Relaxed point defects in Mg2CuInS4 (Pmn21)

Each is one defect in a periodic cell, named by the atoms that it adds and removes. Nearby atoms may have rearranged, and its site needn't be the most stable one. Unless it was free, the lattice is the bulk crystal's, which may come from another functional.

One interstitial In atom (Cu8In9Mg16S32, charge +2, atomic moments summing to 0.8 μB), relaxed in r2SCAN:
65
Lattice="7.9411 6.8465 -6.4684 7.9411 -6.8465 -6.4684 -7.9411 6.8465 -6.4684" pbc="T T T"
S 7.943 5.637 -17.052
Mg 5.934 4.574 -16.152
Mg 9.953 4.575 -16.152
Cu 3.937 8.004 -16.122
S 4.15 1.063 -13.88
S 11.735 1.062 -13.881
S 3.981 8.03 -13.824
S 1.971 4.55 -13.709
S 6.059 4.575 -13.708
S 9.828 4.575 -13.708
S 1.894 11.475 -13.688
S 7.943 1.042 -13.649
Mg 2.219 2.109 -13.084
Mg 6.007 2.277 -12.883
Mg 9.879 2.277 -12.884
In 4.035 5.738 -12.915
Cu 7.943 5.657 -12.879
Mg 1.994 9.148 -12.938
Cu 0.001 12.588 -12.892
In 0.001 3.468 -11.876
S 7.943 -1.159 -10.578
S 7.943 5.68 -10.579
S -2.056 2.251 -10.495
S 2.06 2.25 -10.493
S 0.002 5.736 -10.494
S -2.082 9.121 -10.495
S 2.087 9.123 -10.495
S 3.97 -1.03 -10.418
S 11.917 -1.03 -10.417
S 5.873 2.288 -10.447
S 10.014 2.287 -10.447
S 3.985 5.783 -10.447
Mg 5.956 -2.253 -9.718
Mg 9.93 -2.255 -9.718
In 7.943 1.141 -9.703
Cu 4.01 1.158 -9.651
Mg 5.966 4.605 -9.666
Mg 9.92 4.605 -9.667
Cu -3.938 7.978 -9.713
Cu 3.944 7.979 -9.715
In 0.002 1.003 -9.569
Mg -2.057 4.624 -9.576
Mg 2.061 4.624 -9.577
In 0.003 8.124 -9.638
S 3.964 1.184 -7.353
S 7.943 -5.753 -7.184
S 5.975 -2.295 -7.24
S 7.944 1.104 -7.214
S -1.869 4.53 -7.174
S 1.871 4.53 -7.175
S 6.049 4.628 -7.219
S 0.002 1.024 -7.131
Mg 5.726 -4.738 -6.62
Cu 7.947 -1.031 -6.49
Mg 5.952 2.301 -6.47
In 3.911 -1.109 -6.447
Mg -1.984 2.23 -6.393
Mg 1.987 2.23 -6.393
In -3.939 5.652 -6.419
Cu 0.001 5.7 -6.42
In 3.94 5.652 -6.418
S 3.961 -1.064 -3.979
S -2.086 2.254 -3.947
S 2.092 2.253 -3.947
In 0.003 1.13 -3.242

S in place of one Cu atom (Cu7In8Mg16S33, charge +1), relaxed in r2SCAN:
64
Lattice="7.9411 6.8465 -6.4684 7.9411 -6.8465 -6.4684 -7.9411 6.8465 -6.4684" pbc="T T T"
S 7.94 5.663 -17.084
Mg 5.943 4.583 -16.206
Mg 9.941 4.59 -16.204
S 7.941 1.041 -13.78
S 3.999 1.174 -13.848
S 11.88 1.162 -13.84
S 6.079 4.591 -13.75
S 9.781 4.593 -13.751
S 4 8.075 -13.85
S 2.149 4.512 -13.654
S 1.913 11.495 -13.724
Mg 5.98 2.265 -12.959
Mg 9.902 2.267 -12.964
Mg 1.987 9.178 -12.987
Mg 2.009 2.164 -12.896
Cu 7.931 5.708 -12.925
In 4.154 5.841 -12.873
Cu -0.001 12.569 -12.926
S 0.043 4.917 -12.638
S 7.936 -1.128 -10.575
S 0.038 5.56 -10.575
S 7.947 5.693 -10.612
S 3.976 -1.04 -10.463
S -2.069 2.207 -10.477
S 2.076 2.198 -10.469
S 5.871 2.289 -10.512
S 10.015 2.287 -10.517
S -2.101 9.1 -10.525
S 2.117 9.111 -10.528
S 11.901 -1.044 -10.44
S 4 5.817 -10.418
In 0.012 8.087 -9.792
Mg 5.946 -2.238 -9.73
Mg 9.917 -2.229 -9.718
In 0 1.092 -9.667
Cu 4.014 1.153 -9.685
In 7.943 1.198 -9.677
Cu 11.878 1.158 -9.69
Mg -2.094 4.485 -9.689
Mg 2.13 4.466 -9.661
Mg 5.985 4.592 -9.685
Mg 9.918 4.593 -9.698
Cu -3.99 8.02 -9.681
Cu 3.998 8.028 -9.67
S 3.941 1.219 -7.378
S -1.876 4.621 -7.271
S 1.881 4.606 -7.251
S 7.938 -5.769 -7.227
S 5.764 -2.352 -7.245
S 0 1.072 -7.189
S 7.947 1.213 -7.245
S 6.025 4.638 -7.242
Mg -1.959 2.321 -6.464
Mg 5.956 2.315 -6.517
In -3.949 5.735 -6.473
In 3.948 5.729 -6.455
Mg 5.926 -4.663 -6.442
In 3.805 -1.036 -6.435
Mg 1.966 2.305 -6.446
Cu 0.002 5.727 -6.432
S 3.959 -1.032 -3.972
S -2.062 2.284 -4.016
S 2.065 2.293 -3.994
In -0.001 1.141 -3.237

S in place of one Mg atom (Cu8In8Mg15S33, charge +2), loosely relaxed in r2SCAN:
64
Lattice="7.9411 6.8465 -6.4684 7.9411 -6.8465 -6.4684 -7.9411 6.8465 -6.4684" pbc="T T T"
S 7.955 5.674 -17.103
Mg 5.962 4.591 -16.191
Mg 9.937 4.579 -16.186
Cu 3.974 7.994 -16.169
S 4.133 1.111 -13.977
S 3.968 7.99 -13.855
S 11.88 1.141 -13.84
S 7.967 1.016 -13.666
S 6.077 4.571 -13.734
S 9.837 4.574 -13.74
S 1.906 11.398 -13.736
S 1.873 4.589 -13.451
Mg 6.006 2.246 -12.93
Mg 9.923 2.261 -12.93
Cu 7.967 5.716 -12.948
Mg 1.992 9.096 -12.926
In 4.154 5.779 -12.834
S 2.035 2.64 -12.717
S 7.963 -1.211 -10.569
S -0.029 5.69 -10.571
S 7.938 5.656 -10.646
S 3.949 -1.019 -10.48
S 10.018 2.247 -10.478
S -2.099 2.278 -10.508
S 5.893 2.256 -10.482
S 2.132 2.408 -10.549
S -2.071 9.118 -10.505
S 2.056 9.101 -10.482
S 11.885 -1.081 -10.401
S 4.025 5.82 -10.394
In -0.067 1.115 -9.765
Mg 5.925 -2.265 -9.741
Mg 9.925 -2.349 -9.724
In 7.962 1.101 -9.71
Cu 3.944 1.199 -9.723
Mg -2.014 4.59 -9.679
Mg 5.992 4.566 -9.676
Mg 9.918 4.573 -9.721
In -0.016 7.999 -9.668
Cu 3.957 8.044 -9.673
Mg 1.991 4.761 -9.632
S 3.944 1.177 -7.417
S 6.03 -2.269 -7.279
S 0.007 1.055 -7.292
S 7.789 -5.92 -7.237
S 7.969 1.014 -7.221
S -1.895 4.589 -7.237
S 1.911 4.563 -7.219
S 6.034 4.554 -7.227
Mg 5.911 -4.588 -6.498
In 3.951 -1.137 -6.507
Mg 1.967 2.243 -6.463
Mg 5.963 2.219 -6.49
Mg -1.975 2.268 -6.499
In -3.984 5.726 -6.496
Cu 7.929 5.66 -6.518
Cu 7.86 -1.14 -6.411
Cu 0.011 5.659 -6.437
In 3.973 5.712 -6.428
S 3.957 -1.07 -4.024
S 2.043 2.197 -4.012
S -2.089 2.258 -4.049
Cu 3.978 1.133 -3.269
In -0.059 1.083 -3.214

S in place of one Mg atom (Cu8In8Mg15S33, charge -2), relaxed in r2SCAN:
64
Lattice="7.9411 6.8465 -6.4684 7.9411 -6.8465 -6.4684 -7.9411 6.8465 -6.4684" pbc="T T T"
S 7.912 5.629 -17.106
Mg 5.927 4.574 -16.177
Mg 9.92 4.575 -16.209
Cu 3.981 7.934 -16.111
S 1.655 4.983 -13.952
S 3.937 1.07 -13.941
S 11.928 1.24 -13.771
S 3.987 7.927 -13.796
S 7.906 1.077 -13.659
S 6.024 4.531 -13.732
S 9.815 4.57 -13.748
S 1.901 11.361 -13.684
Mg 5.802 2.196 -12.997
Mg 9.898 2.271 -12.931
Cu 7.907 5.599 -12.876
Mg 2.029 9.058 -12.921
In 3.983 5.594 -12.8
S 2.351 3.624 -12.461
S -0.061 5.709 -10.662
S 7.936 -1.17 -10.63
S 7.954 5.61 -10.572
S 3.99 -1.145 -10.499
S 11.884 -1.097 -10.488
S -2.073 2.206 -10.504
S 5.845 2.247 -10.515
S 10.026 2.222 -10.48
S -2.078 9.098 -10.451
S 2.062 9.081 -10.461
S 4.049 5.917 -10.325
Mg 2.02 4.53 -10.019
Mg 9.922 -2.421 -9.864
Mg 5.972 -2.285 -9.705
In -0.045 1.053 -9.66
In 7.92 1.133 -9.738
S 2.121 2.121 -9.729
Mg -1.97 4.522 -9.7
Mg 5.95 4.565 -9.672
In -0.018 7.961 -9.664
Cu 4.133 0.967 -9.606
Mg 9.917 4.526 -9.649
Cu 4.02 8.108 -9.604
S 1.885 4.701 -7.383
S 6.003 -2.308 -7.257
S 4.111 1.05 -7.281
S 7.914 1.198 -7.257
S -1.878 4.508 -7.26
S 8.055 -5.78 -7.244
S -0.105 0.941 -7.162
S 6.01 4.595 -7.229
Mg 1.973 2.25 -7
Mg 6.096 -4.651 -6.504
Cu 7.723 -0.958 -6.501
In -3.957 5.724 -6.543
Cu -0.005 5.692 -6.48
In 3.925 5.744 -6.515
Cu 7.932 5.752 -6.512
In 3.952 -1.228 -6.417
Mg -2.001 2.218 -6.423
Mg 5.954 2.308 -6.404
S 2.067 2.185 -4.302
S 3.96 -1.143 -3.955
S -2.005 2.257 -3.988
Cu 3.905 1.119 -3.276
In 0.095 1.102 -3.196

S in place of one Mg atom (Cu8In8Mg15S33, charge -4), loosely relaxed in r2SCAN:
64
Lattice="7.9411 6.8465 -6.4684 7.9411 -6.8465 -6.4684 -7.9411 6.8465 -6.4684" pbc="T T T"
S 7.946 5.622 -17.042
Mg 9.98 4.62 -16.155
Mg 5.915 4.657 -16.105
S 7.974 1.081 -13.897
S 1.706 5.126 -13.85
S 3.879 1.188 -13.771
S 12.07 1.251 -13.767
S 3.994 8.003 -13.837
S 6.014 4.601 -13.677
S 9.791 4.628 -13.728
S 1.986 11.329 -13.738
Mg 5.944 2.178 -13.03
Mg 9.946 2.25 -13.044
In 3.933 5.675 -12.89
Cu 7.901 5.729 -12.903
Cu 0.028 12.214 -12.881
Mg 2.097 9.115 -12.771
S -0.036 8.059 -12.658
S 7.957 -1.259 -10.73
S 10.177 2.311 -10.669
S -2.013 2.194 -10.562
S 5.873 2.28 -10.626
S 7.967 5.644 -10.607
S 2.167 2.231 -10.464
S -0.001 5.493 -10.457
S 4.016 -1.067 -10.443
S 11.848 -1.092 -10.427
S 3.995 5.798 -10.411
S -2.257 9.208 -10.268
S 2.296 9.171 -10.331
In 0.005 8.013 -10.032
In 0.119 1.171 -9.808
Mg 5.978 4.493 -9.755
Mg 9.804 -2.427 -9.731
Mg 6.035 -2.258 -9.748
Cu 11.921 1.147 -9.718
Cu 4.064 1.181 -9.723
Mg -2.025 4.475 -9.685
Mg 2.048 4.482 -9.69
Mg 9.944 4.492 -9.748
Cu 4.131 7.979 -9.577
Cu -4.046 7.929 -9.543
In 8.036 1.117 -9.33
S 8.876 -3.815 -7.367
S 3.99 1.171 -7.379
S 5.94 -2.148 -7.278
S -0.009 1.062 -7.283
S 5.974 4.478 -7.262
S -1.927 4.553 -7.254
S 1.97 4.644 -7.254
Mg 1.979 2.29 -6.601
Mg 6.344 -4.454 -6.548
Mg -1.963 2.254 -6.465
In -3.968 5.797 -6.472
Cu -0.004 5.77 -6.54
In 3.892 -1.104 -6.429
In 4.032 5.798 -6.44
Cu 7.695 -1.042 -6.288
Mg 5.805 2.301 -6.223
S 2.113 2.155 -4.176
S 3.982 -1.071 -3.956
S -1.978 2.239 -4.022
In 0.098 1.126 -3.162
S -0.163 0.615 -0.816

S in place of one Mg atom (Cu8In8Mg15S33, charge -1, atomic moments summing to 0.8 μB), relaxed in r2SCAN:
64
Lattice="7.9411 6.8465 -6.4684 7.9411 -6.8465 -6.4684 -7.9411 6.8465 -6.4684" pbc="T T T"
S 7.9 5.625 -17.11
Mg 5.921 4.566 -16.18
Mg 9.906 4.582 -16.197
Cu 3.975 7.944 -16.127
S 3.976 1.136 -13.974
S 1.769 4.886 -13.897
S 11.931 1.221 -13.791
S 3.985 7.982 -13.817
S 7.92 1.077 -13.655
S 6.025 4.553 -13.733
S 9.829 4.581 -13.737
S 1.886 11.392 -13.693
Mg 5.859 2.235 -12.969
Mg 9.917 2.273 -12.933
Cu 7.918 5.626 -12.895
Mg 2.03 9.09 -12.917
In 4 5.659 -12.839
S 2.349 3.437 -12.475
S 7.927 -1.182 -10.612
S 7.934 5.61 -10.591
S -0.029 5.677 -10.632
S 3.97 -1.119 -10.497
S 11.876 -1.097 -10.475
S -2.084 2.218 -10.512
S 5.856 2.237 -10.497
S 10.021 2.229 -10.481
S -2.068 9.085 -10.457
S 2.056 9.091 -10.46
S 4.011 5.893 -10.371
Mg 9.913 -2.423 -9.898
Mg 2.027 4.52 -9.907
S 2.103 2.109 -9.788
Mg 5.948 -2.284 -9.704
In -0.078 1.041 -9.662
In 7.938 1.122 -9.73
Mg -1.973 4.523 -9.689
Mg 9.897 4.534 -9.661
Mg 5.937 4.566 -9.683
In -0.001 7.95 -9.658
Cu 4.1 0.997 -9.589
Cu 4.005 8.085 -9.627
S 8.049 -5.786 -7.264
S 4.105 1.074 -7.279
S 1.882 4.69 -7.344
S 6.028 -2.301 -7.249
S -0.114 0.97 -7.17
S 7.951 1.129 -7.239
S -1.911 4.571 -7.247
S 6.009 4.582 -7.24
Mg 1.964 2.249 -6.963
Mg 6.09 -4.658 -6.512
Cu 7.822 -1.038 -6.483
Cu -0.012 5.693 -6.466
In 3.938 5.739 -6.502
In -4.002 5.764 -6.53
Cu 7.91 5.758 -6.514
In 3.965 -1.21 -6.422
Mg -2.008 2.264 -6.432
Mg 5.988 2.294 -6.418
S 2.045 2.172 -4.306
S -2.031 2.262 -3.998
S 3.957 -1.135 -3.949
Cu 3.892 1.133 -3.296
In 0.051 1.09 -3.21

S in place of one In atom (Cu8In7Mg16S33, charge +1), loosely relaxed in r2SCAN:
64
Lattice="7.9411 6.8465 -6.4684 7.9411 -6.8465 -6.4684 -7.9411 6.8465 -6.4684" pbc="T T T"
S 7.939 5.803 -17.094
Mg 5.948 4.63 -16.165
Mg 9.933 4.633 -16.166
S 3.975 1.167 -13.838
S 11.907 1.167 -13.836
S 3.934 8.003 -13.83
S 7.941 1.046 -13.672
S 1.894 4.548 -13.698
S 6.039 4.603 -13.715
S 9.842 4.602 -13.715
S 1.892 11.449 -13.7
Mg 1.987 2.23 -12.918
Mg 5.963 2.268 -12.946
Mg 9.919 2.268 -12.947
Cu 0 5.685 -12.924
In 3.948 5.702 -12.925
Cu 7.942 5.766 -12.94
Mg 1.962 9.118 -12.916
Cu -0.002 12.568 -12.875
S 7.941 -1.186 -10.585
S 0.001 5.661 -10.604
S 7.941 5.697 -10.635
S 3.997 -1.063 -10.454
S 11.885 -1.064 -10.453
S 5.88 2.278 -10.484
S 10.003 2.279 -10.485
S -2.049 9.142 -10.463
S 2.048 9.145 -10.463
S -2.097 2.169 -10.409
S 2.103 2.172 -10.414
S 3.95 5.787 -10.443
Mg 5.96 -2.3 -9.693
Mg 9.922 -2.301 -9.693
In 7.942 1.114 -9.69
S -0.004 1.237 -9.707
Cu 4.007 1.155 -9.698
Cu 11.877 1.155 -9.698
Mg -1.974 4.569 -9.69
Mg 1.977 4.566 -9.693
Mg 5.951 4.603 -9.699
Mg 9.931 4.604 -9.698
Cu -3.954 8.008 -9.696
In -0.001 7.963 -9.684
Cu 3.95 8.01 -9.695
S 4.008 1.157 -7.362
S -0.003 1.021 -7.345
S 7.942 -5.785 -7.238
S 6.047 -2.301 -7.228
S 7.941 1.045 -7.21
S -1.889 4.575 -7.248
S 1.889 4.575 -7.25
S 6.047 4.602 -7.233
In 3.992 -1.144 -6.459
Mg -2.01 2.254 -6.513
Mg 2.009 2.253 -6.516
In -3.951 5.713 -6.469
In 3.951 5.712 -6.469
Mg 5.956 -4.619 -6.449
Mg 5.978 2.272 -6.448
Cu 0.001 5.691 -6.43
S -2.072 2.235 -4.056
S 2.071 2.235 -4.058
S 3.992 -1.062 -3.976
In 0.001 1.147 -3.247

Cu in place of one S atom (Cu9In8Mg16S31, charge +1), relaxed in r2SCAN:
64
Lattice="7.9411 6.8465 -6.4684 7.9411 -6.8465 -6.4684 -7.9411 6.8465 -6.4684" pbc="T T T"
S 7.953 5.741 -17.076
Mg 5.964 4.648 -16.179
Mg 9.872 4.576 -16.156
Cu 3.987 8.015 -16.172
S 11.887 1.164 -13.852
S 3.936 1.188 -13.8
S 3.947 8.02 -13.849
S 7.927 1.044 -13.689
S 1.865 4.601 -13.692
S 6.029 4.604 -13.724
S 9.812 4.589 -13.708
S 1.879 11.436 -13.722
Mg 1.916 2.276 -13.028
Mg 5.957 2.281 -12.989
Mg 9.907 2.26 -12.951
In 3.961 5.726 -12.951
Cu 7.921 5.735 -12.938
Mg 1.968 9.115 -12.937
Cu -0.008 12.541 -12.905
S 7.919 -1.175 -10.602
S -0.045 5.674 -10.623
S 7.921 5.679 -10.622
S 3.939 -1.075 -10.463
S -2.063 2.265 -10.492
S 5.897 2.295 -10.512
S 10.031 2.271 -10.492
S 3.93 5.758 -10.46
S -2.084 9.141 -10.454
S 2.049 9.105 -10.484
S 11.886 -1.051 -10.449
Cu 2.544 1.983 -10.294
In 0.129 1.272 -9.8
Mg 5.943 -2.307 -9.715
Mg 9.912 -2.263 -9.693
In 7.989 1.122 -9.7
Mg -2.025 4.578 -9.702
Mg 5.942 4.623 -9.68
Mg 9.908 4.597 -9.707
Mg 1.924 4.651 -9.69
Cu -3.981 8.023 -9.666
In -0.022 7.981 -9.702
Cu 3.941 7.976 -9.698
Cu 4.514 0.871 -9.492
S 6.012 -2.254 -7.263
S -0.002 1.069 -7.279
S 3.958 1.175 -7.338
S 1.884 4.576 -7.262
S 7.897 -5.793 -7.227
S 7.916 1.072 -7.223
S -1.91 4.592 -7.25
S 6.028 4.598 -7.24
Mg 5.92 -4.576 -6.474
Cu 7.895 -1.127 -6.469
Mg -1.987 2.253 -6.509
In -3.987 5.705 -6.506
In 3.954 5.723 -6.458
In 3.941 -1.162 -6.442
Mg 1.928 2.269 -6.45
Mg 5.959 2.295 -6.433
Cu -0.009 5.692 -6.447
S 3.949 -1.03 -3.967
S -2.106 2.235 -4.047
S 2.051 2.265 -4.003
In -0.03 1.129 -3.25

Cu in place of one S atom (Cu9In8Mg16S31, charge +3), loosely relaxed in r2SCAN:
64
Lattice="7.9411 6.8465 -6.4684 7.9411 -6.8465 -6.4684 -7.9411 6.8465 -6.4684" pbc="T T T"
S 7.924 5.667 -17.097
Mg 5.93 4.51 -16.21
Mg 9.917 4.566 -16.144
Cu 4.004 8.049 -16.148
Mg 2.025 2.243 -14.062
S 7.991 1.008 -13.781
S 4.09 1.133 -13.801
S 11.905 1.089 -13.84
S 1.85 4.617 -13.781
S 6.071 4.584 -13.767
S 3.965 8.007 -13.839
S 9.834 4.549 -13.717
S 1.913 11.419 -13.706
In 3.959 5.669 -13.079
Mg 9.93 2.231 -12.952
Mg 6.066 2.265 -13.016
Cu 7.962 5.669 -12.956
Mg 1.972 9.099 -12.948
Cu 0.04 12.52 -12.927
S 8.012 5.67 -10.66
S 7.853 -1.174 -10.648
S -2.125 2.34 -10.552
S -0.019 5.71 -10.631
S -2.216 9.1 -10.555
S 3.933 -1.049 -10.451
S 10.001 2.24 -10.493
S 5.95 2.3 -10.539
S 3.966 5.588 -10.514
S 2.012 9.078 -10.496
S 11.933 -1.022 -10.384
Cu 4.017 3.402 -10.415
Mg 9.874 -2.158 -9.78
In -0.151 8.054 -9.796
Mg 5.902 -2.295 -9.692
Mg -1.983 4.64 -9.668
Mg 9.969 4.561 -9.685
Cu 4.434 0.968 -9.56
In 8.029 1.046 -9.637
Mg 6.153 4.658 -9.594
Cu -4.012 7.946 -9.636
Cu 3.832 7.968 -9.64
In -0.567 0.869 -9.49
Mg 1.9 5.542 -9.256
S 3.913 1.149 -7.388
S 6.029 -2.267 -7.258
S 7.938 -5.836 -7.246
S 7.921 1.04 -7.193
S -1.888 4.555 -7.235
S 6.076 4.571 -7.2
S -0.042 1.05 -7.143
S 1.939 4.549 -7.106
Mg 5.97 -4.594 -6.551
In 3.954 -1.177 -6.463
Cu 7.9 -1.163 -6.47
Mg 5.921 2.24 -6.523
In -3.959 5.679 -6.465
Cu -0.012 5.693 -6.479
Mg 1.977 2.223 -6.394
Mg -2.043 2.275 -6.414
In 4.035 5.688 -6.366
S 3.968 -1.055 -3.99
S -2.213 2.21 -3.987
S 1.987 2.264 -3.869
In -0.163 1.07 -3.259

Cu in place of one S atom (Cu9In8Mg16S31, charge -1), relaxed in r2SCAN:
64
Lattice="7.9411 6.8465 -6.4684 7.9411 -6.8465 -6.4684 -7.9411 6.8465 -6.4684" pbc="T T T"
S 7.94 5.739 -17.169
Mg 6.005 4.628 -16.251
Mg 9.876 4.628 -16.251
Cu 4.071 8.053 -16.146
S 3.979 1.178 -13.784
S 11.903 1.177 -13.785
S 6.032 4.609 -13.753
S 9.85 4.609 -13.753
S 4.038 8.042 -13.811
S 7.94 1.095 -13.632
S 1.908 4.609 -13.647
S 1.932 11.441 -13.635
Mg 1.859 2.184 -13.013
Mg 5.939 2.286 -12.9
Mg 9.942 2.286 -12.901
Cu 0 5.729 -12.883
In 3.971 5.742 -12.889
Mg 2.008 9.11 -12.908
Cu 7.941 5.111 -12.662
S 7.941 -1.156 -10.57
S 0 5.694 -10.567
S -1.997 2.244 -10.549
S 1.995 2.244 -10.549
S 5.829 2.234 -10.451
S 10.051 2.235 -10.452
S -2.04 9.114 -10.455
S 2.041 9.114 -10.457
S 3.968 -1.022 -10.403
S 11.913 -1.021 -10.403
S 7.941 5.422 -10.446
S 3.964 5.793 -10.41
Cu 3.868 1.206 -9.679
In 7.941 1.164 -9.694
Mg -1.981 4.518 -9.74
Mg 1.979 4.517 -9.74
In 0 7.977 -9.654
Mg 5.944 -2.213 -9.62
Mg 9.939 -2.212 -9.619
Mg 5.886 4.53 -9.598
Mg 9.996 4.531 -9.597
Cu -3.893 7.979 -9.609
Cu 3.894 7.979 -9.61
In -0.001 1.09 -9.339
S 3.902 1.196 -7.343
S -1.88 4.603 -7.264
S 1.879 4.602 -7.263
S 6.033 -2.238 -7.179
S 7.94 1.088 -7.203
S 6.008 4.593 -7.168
Cu 0.001 0.755 -6.779
Cu 7.939 5.912 -6.557
Mg 6.083 -4.664 -6.545
In 3.971 -1.104 -6.421
Mg 5.931 2.263 -6.439
In -3.934 5.733 -6.413
Cu -0.001 5.716 -6.419
In 3.934 5.732 -6.412
Mg -2.008 2.37 -6.307
Mg 2.009 2.37 -6.303
In 0.002 1.148 -4.109
S 3.975 -1.052 -3.943
S -2.266 2.374 -3.914
S 2.268 2.375 -3.911
S 0.001 1.092 -1.164

Cu in place of one S atom (Cu9In8Mg16S31, charge -3), loosely relaxed in r2SCAN:
64
Lattice="7.9411 6.8465 -6.4684 7.9411 -6.8465 -6.4684 -7.9411 6.8465 -6.4684" pbc="T T T"
S 7.94 5.704 -17.099
Mg 5.915 4.699 -16.161
Mg 9.968 4.704 -16.161
Cu 3.934 7.998 -16.107
S 3.944 1.108 -13.889
S 11.94 1.107 -13.888
S 2.031 4.389 -13.872
S 3.88 8.023 -13.806
S 6.02 4.701 -13.716
S 9.859 4.7 -13.716
S 1.912 11.342 -13.721
S 7.942 1.215 -13.444
Mg 5.881 2.343 -12.986
Mg 10.003 2.343 -12.983
Mg 1.998 2.171 -12.897
In 3.904 5.718 -12.906
Cu 7.94 5.736 -12.86
S 0.002 7.392 -12.897
Mg 1.837 9.002 -12.772
Cu 0.001 6.048 -11.053
S 5.621 2.403 -10.637
S 10.256 2.402 -10.634
S 7.94 5.655 -10.552
S 4.013 -1.01 -10.503
S 7.94 -1.015 -10.525
S 11.869 -1.015 -10.499
S -2.097 2.21 -10.453
S 2.095 2.214 -10.454
S 3.806 5.817 -10.439
S -2.115 9.283 -10.371
S 2.123 9.289 -10.369
Mg -1.653 4.593 -9.868
Mg 1.653 4.596 -9.862
Mg 6.011 -2.238 -9.846
Mg 9.869 -2.239 -9.844
In 0 1.157 -9.738
Mg 5.845 4.576 -9.724
Mg 10.037 4.577 -9.724
Cu 3.961 8.043 -9.737
Cu 4.004 1.153 -9.638
In 0.007 7.91 -9.482
In 7.937 1.542 -9.351
S 5.905 -2.458 -7.407
S 4.063 1.178 -7.338
S 6.03 4.496 -7.254
S -1.838 4.597 -7.318
S 1.839 4.597 -7.315
S 7.94 -5.836 -7.241
S -0.001 1.075 -7.241
Mg -2.01 2.278 -6.558
Mg 2.01 2.278 -6.558
Cu 7.937 -2.016 -6.511
Cu 7.941 5.629 -6.499
In -3.947 5.659 -6.518
In 3.947 5.658 -6.514
Mg 5.944 -4.674 -6.427
In 4.034 -1.128 -6.439
Cu 0 5.773 -6.365
Mg 6.109 2.155 -6.307
S -2.054 2.245 -4.1
S 2.058 2.246 -4.101
S 4.136 -1.03 -3.972
In 0.004 1.137 -3.271
Cu 3.986 1.198 -3.271

Cu in place of one S atom (Cu9In8Mg16S31, charge +2, atomic moments summing to 0.6 μB), loosely relaxed in r2SCAN:
64
Lattice="7.9411 6.8465 -6.4684 7.9411 -6.8465 -6.4684 -7.9411 6.8465 -6.4684" pbc="T T T"
S 8.015 5.833 -17.055
Mg 9.888 4.567 -16.177
Mg 6.022 4.711 -16.19
Cu 3.992 8.035 -16.157
Mg 2.013 2.247 -14.019
S 4.083 1.13 -13.799
S 11.94 1.129 -13.847
S 1.83 4.627 -13.76
S 3.932 7.989 -13.836
S 7.972 1.025 -13.697
S 9.829 4.542 -13.727
S 6.046 4.617 -13.729
S 1.891 11.421 -13.72
Mg 9.953 2.225 -12.954
Mg 6.037 2.297 -13.005
In 3.934 5.676 -13.014
Cu 7.972 5.725 -12.988
Mg 1.96 9.103 -12.935
Cu 0.023 12.535 -12.862
S 7.95 5.667 -10.67
S 7.844 -1.17 -10.621
S -0.12 5.701 -10.642
S 3.942 -1.073 -10.451
S -2.046 2.249 -10.46
S 5.886 2.295 -10.522
S 10.011 2.252 -10.486
S 3.823 5.521 -10.453
S 2.034 9.067 -10.488
S -2.09 9.205 -10.466
S 11.915 -1.029 -10.436
Cu 3.83 3.284 -10.35
Mg 9.881 -2.149 -9.76
Mg 5.896 -2.342 -9.71
In 7.996 1.079 -9.651
In 0.253 1.373 -9.732
Mg -2.08 4.571 -9.717
Mg 9.927 4.583 -9.699
In -0.068 7.998 -9.707
Cu 3.884 7.96 -9.664
Mg 6.051 4.655 -9.625
Cu -3.898 7.997 -9.648
Cu 4.313 0.964 -9.541
Mg 1.681 4.68 -9.485
S 7.92 -5.832 -7.264
S 6.004 -2.294 -7.272
S 3.94 1.175 -7.329
S -1.916 4.554 -7.267
S 0.04 1.068 -7.2
S 7.906 1.055 -7.201
S 6.068 4.593 -7.214
S 1.887 4.554 -7.1
In 3.945 -1.175 -6.473
Cu 7.856 -1.152 -6.483
Mg -1.991 2.225 -6.542
In -3.976 5.668 -6.47
Cu -0.055 5.685 -6.461
Mg 5.976 -4.598 -6.435
Mg 5.945 2.279 -6.44
In 3.996 5.71 -6.434
Mg 1.968 2.235 -6.326
S -2.193 2.183 -4.083
S 3.924 -1.014 -4
S 2.018 2.27 -3.818
In -0.156 1.086 -3.277

Cu in place of one S atom (Cu9In8Mg16S31, charge -2, atomic moments summing to 0.6 μB), relaxed in r2SCAN:
64
Lattice="7.9411 6.8465 -6.4684 7.9411 -6.8465 -6.4684 -7.9411 6.8465 -6.4684" pbc="T T T"
S 7.941 5.76 -17.185
Mg 6.026 4.622 -16.255
Mg 9.856 4.622 -16.256
Cu 4.077 8.057 -16.161
S 3.979 1.192 -13.763
S 11.903 1.192 -13.765
S 6.11 4.591 -13.787
S 9.771 4.59 -13.788
S 4.038 8.096 -13.835
S 1.819 4.586 -13.66
S 7.941 1.069 -13.632
S 1.924 11.446 -13.626
Mg 1.836 2.192 -13.027
Mg 5.96 2.303 -12.916
Mg 9.922 2.304 -12.917
In 3.962 5.712 -12.921
Cu 0.001 5.768 -12.857
Mg 2.023 9.115 -12.913
Cu 7.941 5.097 -12.612
S 7.941 -1.146 -10.569
S -1.982 2.244 -10.559
S 1.98 2.244 -10.559
S 5.834 2.235 -10.465
S 10.047 2.235 -10.465
S 0 5.701 -10.547
S -2.044 9.109 -10.464
S 2.044 9.108 -10.464
S 3.967 -1.032 -10.398
S 11.915 -1.032 -10.398
S 7.94 5.409 -10.407
S 3.957 5.792 -10.363
Cu 3.862 1.21 -9.693
In 7.94 1.172 -9.69
Mg -1.985 4.518 -9.733
Mg 1.984 4.517 -9.733
In 0 7.987 -9.651
Mg 5.956 -2.22 -9.608
Mg 9.927 -2.219 -9.607
Mg 5.868 4.527 -9.586
Mg 10.014 4.527 -9.586
Cu -3.897 7.982 -9.591
Cu 3.897 7.982 -9.593
In -0.001 1.092 -9.327
S 3.901 1.25 -7.366
S -1.869 4.605 -7.255
S 1.869 4.605 -7.255
S 6.123 -2.261 -7.192
S 7.94 1.111 -7.2
S 6.016 4.599 -7.157
Cu 0.001 0.731 -6.766
Mg 6.105 -4.656 -6.558
Cu 7.939 5.907 -6.565
In 3.978 -1.135 -6.454
Mg 5.917 2.269 -6.445
In -3.934 5.733 -6.417
Cu 0 5.711 -6.409
In 3.934 5.734 -6.417
Mg -2.013 2.367 -6.314
Mg 2.014 2.368 -6.312
In 0.001 1.135 -4.107
S 3.983 -1.054 -3.895
S -2.266 2.372 -3.92
S 2.267 2.373 -3.918
S 0 1.067 -1.181
